Relaxed structures: R-3m RbHoS2(10-14) on Pnma Ca2SiO4(010)

3 cells of RbHoS2(10-14) on 2 of Ca2SiO4(010), with [12-3-1] along [001]; the film is strained by +3.8% and +1.5% in the plane and −0.9% along its normal. The learned potential PET-MAD placed the film on the substrate, for up to three pairs of terminations. DFT then relaxed up to 6 Å on each side of the interface, with the rest of the substrate held and the rest of the film rigid, and the same atoms of each slab alone.

The interface (48 Ca, 21 Ho, 96 O, 21 Rb, 42 S and 24 Si atoms), relaxed in r2SCAN+rVV10:
252
Lattice="-10.1446 0 0 -5.0723 -11.1736 0 0 0 53.76" pbc="T T F"
O -11.602 -9.673 7.008
O -6.53 -9.673 7.008
Ca -10.353 -0.513 6.987
Ca -5.281 -0.513 6.987
O -10.616 -2.932 7.481
O -5.544 -2.932 7.481
O -10.938 -5.806 8.134
O -5.866 -5.806 8.134
O -14.035 -10.228 8.254
O -8.962 -10.228 8.254
Si -12.4 -10.139 8.341
Si -7.328 -10.139 8.341
Ca -10.273 -7.981 8.368
Ca -5.201 -7.981 8.368
Si -10.338 -4.293 8.428
Si -5.266 -4.293 8.428
O -8.752 -4.414 8.631
O -3.679 -4.414 8.631
O -6.734 -0.488 8.586
O -1.661 -0.488 8.586
Ca -7.56 -2.577 8.761
Ca -2.488 -2.577 8.761
O -11.798 -9.251 9.596
O -6.725 -9.251 9.596
O -11.165 -3.879 9.836
O -6.092 -3.879 9.836
Ca -12.585 -5.72 9.88
Ca -7.512 -5.72 9.88
Ca -10.181 -11.05 10.148
Ca -5.109 -11.05 10.148
O -9.179 -7.503 10.41
O -4.107 -7.503 10.41
O -8.732 -1.729 10.486
O -3.66 -1.729 10.486
O -11.391 -6.66 11.74
Si -9.766 -6.688 11.722
O -6.319 -6.66 11.74
Si -4.693 -6.688 11.722
O -9.059 -5.207 11.696
O -3.986 -5.207 11.696
O -6.374 -1.001 11.743
O -1.302 -1.001 11.743
O -13.71 -10.69 11.793
O -8.637 -10.69 11.793
Ca -12.639 -8.689 11.785
Ca -7.567 -8.689 11.785
Ca -10.155 -3.196 11.758
Ca -5.083 -3.196 11.758
Si -7.996 -1.043 11.776
Si -2.924 -1.043 11.776
O -9.117 -7.407 13.063
O -4.044 -7.407 13.063
O -8.636 -1.82 13.063
O -3.564 -1.82 13.063
Ca -7.609 -5.587 13.435
Ca -2.536 -5.587 13.435
Ca -5.072 0 13.435
Ca 0 0 13.435
O -11.653 -9.353 13.808
O -6.581 -9.353 13.808
O -11.173 -3.767 13.808
O -6.1 -3.767 13.808
O -13.941 -10.135 15.122
Si -12.315 -10.092 15.122
O -8.869 -10.135 15.122
Si -7.243 -10.092 15.122
Ca -10.091 -8.037 15.122
Ca -5.019 -8.037 15.122
O -11.171 -6.024 15.122
O -6.099 -6.024 15.122
Si -10.511 -4.506 15.122
O -8.884 -4.548 15.122
Si -5.438 -4.506 15.122
O -3.812 -4.548 15.122
Ca -7.662 -2.45 15.122
Ca -2.59 -2.45 15.122
O -6.582 -0.437 15.122
O -1.51 -0.437 15.122
O -11.653 -9.353 16.436
O -6.581 -9.353 16.436
O -11.173 -3.767 16.436
O -6.1 -3.767 16.436
Ca -7.609 -5.587 16.808
Ca -2.536 -5.587 16.808
Ca -5.072 0 16.808
Ca 0 0 16.808
O -9.117 -7.407 17.18
O -4.044 -7.407 17.18
O -8.636 -1.82 17.18
O -3.564 -1.82 17.18
O -13.707 -10.736 18.494
O -8.635 -10.736 18.494
Ca -12.627 -8.723 18.494
Ca -7.555 -8.723 18.494
Si -9.779 -6.668 18.494
Si -4.707 -6.668 18.494
O -11.405 -6.626 18.494
O -6.332 -6.626 18.494
O -9.118 -5.149 18.494
O -4.046 -5.149 18.494
Ca -10.198 -3.136 18.494
Ca -5.126 -3.136 18.494
Si -7.974 -1.081 18.494
Si -2.902 -1.081 18.494
O -6.348 -1.039 18.494
O -1.276 -1.039 18.494
O -9.117 -7.407 19.808
O -4.044 -7.407 19.808
O -8.636 -1.82 19.808
O -3.564 -1.82 19.808
Ca -7.609 -5.587 20.18
Ca -2.536 -5.587 20.18
Ca -5.072 0 20.18
Ca 0 0 20.18
O -11.653 -9.353 20.553
O -6.581 -9.353 20.553
O -11.173 -3.767 20.553
O -6.1 -3.767 20.553
O -13.916 -10.095 21.837
Ca -10.12 -8.045 21.801
Ca -5.038 -8.046 21.819
O -11.227 -6.051 21.85
Ca -2.559 -2.424 21.848
Si -12.291 -10.072 21.891
O -8.868 -10.124 21.901
Si -7.244 -10.103 21.855
O -6.134 -6.038 21.871
O -8.916 -4.581 21.89
O -3.837 -4.582 21.872
Si -10.544 -4.54 21.865
Si -5.462 -4.524 21.864
Ca -7.631 -2.409 21.857
O -6.541 -0.403 21.914
O -1.482 -0.418 21.86
O -11.641 -9.281 23.184
O -6.615 -9.308 23.155
O -11.23 -3.85 23.185
O -6.123 -3.812 23.187
Ca -2.644 -5.674 23.503
Ca -15.126 -11.005 23.62
Ca -7.644 -5.583 23.56
Ca -10.114 -11.141 23.709
O -8.621 -1.809 23.835
O -3.618 -1.803 23.795
O -4.114 -7.476 23.939
O -9.263 -7.35 23.855
O -1.12 -1.147 24.835
Ca -7.784 -8.842 25.009
Ca -10.087 -3.006 25.009
O -6.282 -1.205 25.047
O -13.488 -10.731 25.119
Ca -5.062 -3.05 25.115
Si -2.681 -1.337 25.087
Si -7.88 -1.082 25.132
O -6.507 -6.834 25.248
Si -9.91 -6.659 25.195
Ca -12.634 -8.765 25.289
Si -4.869 -6.879 25.268
O -11.532 -6.495 25.31
O -4.338 -5.312 25.349
O -9.201 -5.165 25.321
O -8.411 -11.043 25.486
O -2.772 -2.701 26.063
O -9.268 -7.537 26.423
O -4.322 -7.793 26.514
O -8.429 -1.879 26.468
Ca -2.632 -4.911 26.599
Ca -7.806 -5.915 26.945
Rb -8.736 -10.494 28.19
S -12.025 -9.736 28.21
S -5.274 -2.366 28.357
Ho -7.832 -1.222 28.438
Ho -4.249 -8.499 28.613
Rb -1.686 -2.573 28.775
S -5.201 -11.05 28.936
S -6.747 -7.304 29.02
Rb -10.345 -7.02 28.966
S -3.324 -5.794 28.972
S -8.494 -4.017 28.983
Ho -5.776 -4.734 29.313
S -7.734 -1.177 31.379
S -4.29 -8.542 31.494
Rb -11.14 -9.443 31.61
Ho -5.127 -11.15 31.656
Ho -8.624 -3.732 31.748
Rb -4.322 -1.795 31.657
Ho -6.851 -7.542 31.784
S -6.013 -4.798 31.806
S -7.734 -10.097 31.904
Rb -12.689 -5.632 31.921
S -11.124 -2.638 31.939
S -9.395 -6.414 31.98
S -6.838 -7.452 34.478
S -8.529 -3.728 34.478
S -0.075 -0.003 34.478
Ho -7.721 -10.114 34.688
Rb -13.638 -8.257 34.691
Ho -9.412 -6.39 34.688
Rb -5.184 -4.532 34.691
Ho -11.103 -2.666 34.688
Rb -6.875 -0.807 34.691
S -10.295 -9.057 34.901
S -11.986 -5.333 34.901
S -3.532 -1.608 34.901
S -7.715 -10.073 37.424
S -9.406 -6.349 37.424
S -11.097 -2.624 37.424
Rb -14.515 -10.878 37.636
Ho -10.289 -9.011 37.634
Rb -6.061 -7.153 37.636
Ho -11.98 -5.287 37.634
Rb -7.752 -3.429 37.636
Ho -3.526 -1.562 37.634
S -12.863 -7.954 37.847
S -4.409 -4.229 37.847
S -6.1 -0.505 37.847
S -10.283 -8.97 40.37
S -11.974 -5.246 40.37
S -3.52 -1.521 40.37
Rb -6.939 -9.774 40.582
Ho -12.857 -7.908 40.579
Rb -8.629 -6.05 40.582
Ho -4.403 -4.183 40.579
Rb -10.32 -2.325 40.582
Ho -6.094 -0.459 40.579
S -13.74 -10.575 40.792
S -5.286 -6.851 40.792
S -6.977 -3.126 40.792
S -12.856 -7.922 43.372
S -4.402 -4.198 43.372
S -6.093 -0.473 43.372
Ho -13.712 -10.549 43.565
Rb -9.564 -8.717 43.561
Ho -5.259 -6.825 43.565
Rb -11.255 -4.993 43.561
Ho -6.949 -3.1 43.565
Rb -2.801 -1.268 43.561
S -6.17 -9.478 43.651
S -7.861 -5.754 43.651
S -9.552 -2.029 43.651
S -13.848 -10.609 46.314
Ho -6.305 -9.535 46.279
S -5.395 -6.884 46.314
Ho -7.996 -5.811 46.279
S -7.085 -3.159 46.314
Ho -9.687 -2.086 46.279
S -8.737 -8.387 46.689
Rb -12.179 -7.647 46.722
S -10.427 -4.663 46.689
Rb -3.725 -3.922 46.722
S -1.973 -0.938 46.689
Rb -5.416 -0.198 46.722

The strained slab of R-3m RbHoS2(10-14) alone (21 Ho, 21 Rb and 42 S atoms), relaxed in r2SCAN+rVV10:
84
Lattice="-10.1446 0 0 -5.0723 -11.1736 0 0 0 32" pbc="T T F"
Rb -8.418 -10.393 6.928
Rb -10.109 -6.668 6.931
Rb -1.656 -2.946 6.942
S -11.893 -9.662 6.995
S -3.439 -5.938 6.995
S -5.13 -2.213 6.994
S -15.203 -11.154 7.365
Ho -4.164 -8.51 7.407
S -6.749 -7.429 7.364
Ho -5.855 -4.785 7.407
S -8.44 -3.705 7.365
Ho -7.546 -1.06 7.407
S -4.3 -8.568 10.006
S -5.991 -4.843 10.005
S -7.682 -1.118 10.005
Rb -11.034 -9.323 10.103
Ho -6.889 -7.49 10.098
Rb -2.579 -5.599 10.102
Ho -8.579 -3.766 10.099
Rb -4.272 -1.87 10.1
Ho -0.125 -0.041 10.098
S -7.727 -10.111 10.288
S -9.418 -6.386 10.288
S -11.109 -2.662 10.289
S -6.853 -7.463 12.85
S -8.544 -3.739 12.85
S -0.09 -0.014 12.85
Ho -7.735 -10.126 13.06
Rb -13.653 -8.268 13.062
Ho -9.426 -6.401 13.06
Rb -5.199 -4.543 13.062
Ho -11.117 -2.677 13.06
Rb -6.89 -0.819 13.062
S -10.309 -9.068 13.273
S -12 -5.344 13.273
S -3.546 -1.619 13.273
S -7.73 -10.085 15.796
S -9.421 -6.36 15.796
S -11.112 -2.635 15.796
Rb -14.53 -10.889 16.008
Ho -10.303 -9.022 16.006
Rb -6.076 -7.164 16.008
Ho -11.994 -5.298 16.006
Rb -7.767 -3.44 16.008
Ho -3.54 -1.573 16.006
S -12.877 -7.965 16.218
S -4.423 -4.24 16.218
S -6.114 -0.516 16.218
S -10.298 -8.981 18.742
S -11.989 -5.257 18.742
S -3.535 -1.532 18.742
Rb -6.953 -9.786 18.953
Ho -12.871 -7.919 18.951
Rb -8.644 -6.061 18.953
Ho -4.418 -4.194 18.951
Rb -10.335 -2.336 18.953
Ho -6.108 -0.47 18.951
S -13.754 -10.586 19.164
S -5.301 -6.862 19.164
S -6.991 -3.137 19.164
S -12.871 -7.933 21.744
S -4.417 -4.209 21.744
S -6.107 -0.484 21.744
Ho -13.727 -10.56 21.936
Rb -9.578 -8.729 21.933
Ho -5.273 -6.836 21.936
Rb -11.269 -5.004 21.933
Ho -6.964 -3.111 21.936
Rb -2.815 -1.28 21.933
S -6.184 -9.489 22.023
S -7.875 -5.765 22.023
S -9.566 -2.04 22.023
S -13.863 -10.62 24.686
Ho -6.32 -9.546 24.651
S -5.409 -6.895 24.686
Ho -8.011 -5.822 24.651
S -7.1 -3.171 24.686
Ho -9.701 -2.097 24.651
S -8.751 -8.399 25.061
Rb -12.194 -7.658 25.094
S -10.442 -4.674 25.061
Rb -3.74 -3.933 25.094
S -1.988 -0.95 25.061
Rb -5.431 -0.209 25.094
